Relaxed structures from a DFT study of one impact of a neutral 15 eV He atom on bare W(100); incident along the normal, on a line that passes 1.18 Å from W at the top and 1.37 Å from W 1.5 Å below the top

They can include metastable forms, forms that only their symmetry keeps from distorting, and reference structures, such as a clean host or a free molecule. Many lattices were held, and may come from another functional. Learned potentials proposed many of the starting structures, and made any amorphous part.

A slab after an impact (1 He and 64 W atoms), relaxed in r2SCAN with the first 8 atoms held:
65
Lattice="0 8.9415 0 -8.9415 -4.4708 0 0 0 25.1" pbc="T T F"
W -4.471 -2.235 2
W -6.706 0 2
W -2.235 0 2
W -4.471 2.235 2
W 0 2.235 2
W -6.706 4.471 2
W -2.235 4.471 2
W 0 6.706 2
W -6.708 -2.234 3.383
W -8.941 0.001 3.385
W -4.474 0.005 3.384
W 0 0.002 3.388
W -6.708 2.234 3.385
W -2.236 2.241 3.386
W -4.472 4.47 3.384
W -2.236 6.71 3.389
W -6.709 0 5.042
W -2.236 0.001 5.035
W -4.47 2.238 5.042
W -0.005 2.237 5.034
W -6.712 4.474 5.037
W -2.233 4.475 5.036
W -4.47 6.705 5.031
W -0.002 6.709 5.036
W -6.711 -2.237 6.567
W -4.473 0.004 6.567
W -0.002 0.001 6.587
W -6.702 2.238 6.576
W -2.235 2.236 6.58
W -4.466 4.469 6.563
W 0 4.475 6.59
W -2.229 6.712 6.577
W -8.93 -2.235 8.184
W -4.47 -2.226 8.153
W -6.706 0.003 8.199
W -2.239 -0.007 8.188
W -4.477 2.236 8.175
W -6.705 4.478 8.194
W -2.235 4.479 8.188
W -0.007 6.709 8.197
W -6.734 -2.231 9.74
W -4.476 -0.002 9.733
W -6.719 2.243 9.73
W -2.22 2.237 9.743
W -4.471 4.471 9.713
W -8.931 0.006 9.781
W -8.933 4.473 9.762
W -2.217 6.707 9.758
He -4.554 6.649 10.803
W -4.485 2.241 11.252
W -0.021 2.25 11.302
W -2.301 -0.056 11.372
W -6.663 -0.046 11.439
W -8.854 2.226 11.352
W -6.665 4.522 11.442
W -2.287 4.522 11.376
W -4.399 -2.192 12.495
W -6.646 2.292 12.785
W -6.934 -2.229 12.913
W -0.223 0.2 12.873
W -4.423 0.395 12.948
W -2.151 2.156 12.915
W -4.363 4.124 12.924
W -0.246 4.306 12.864
W -1.835 6.705 12.947
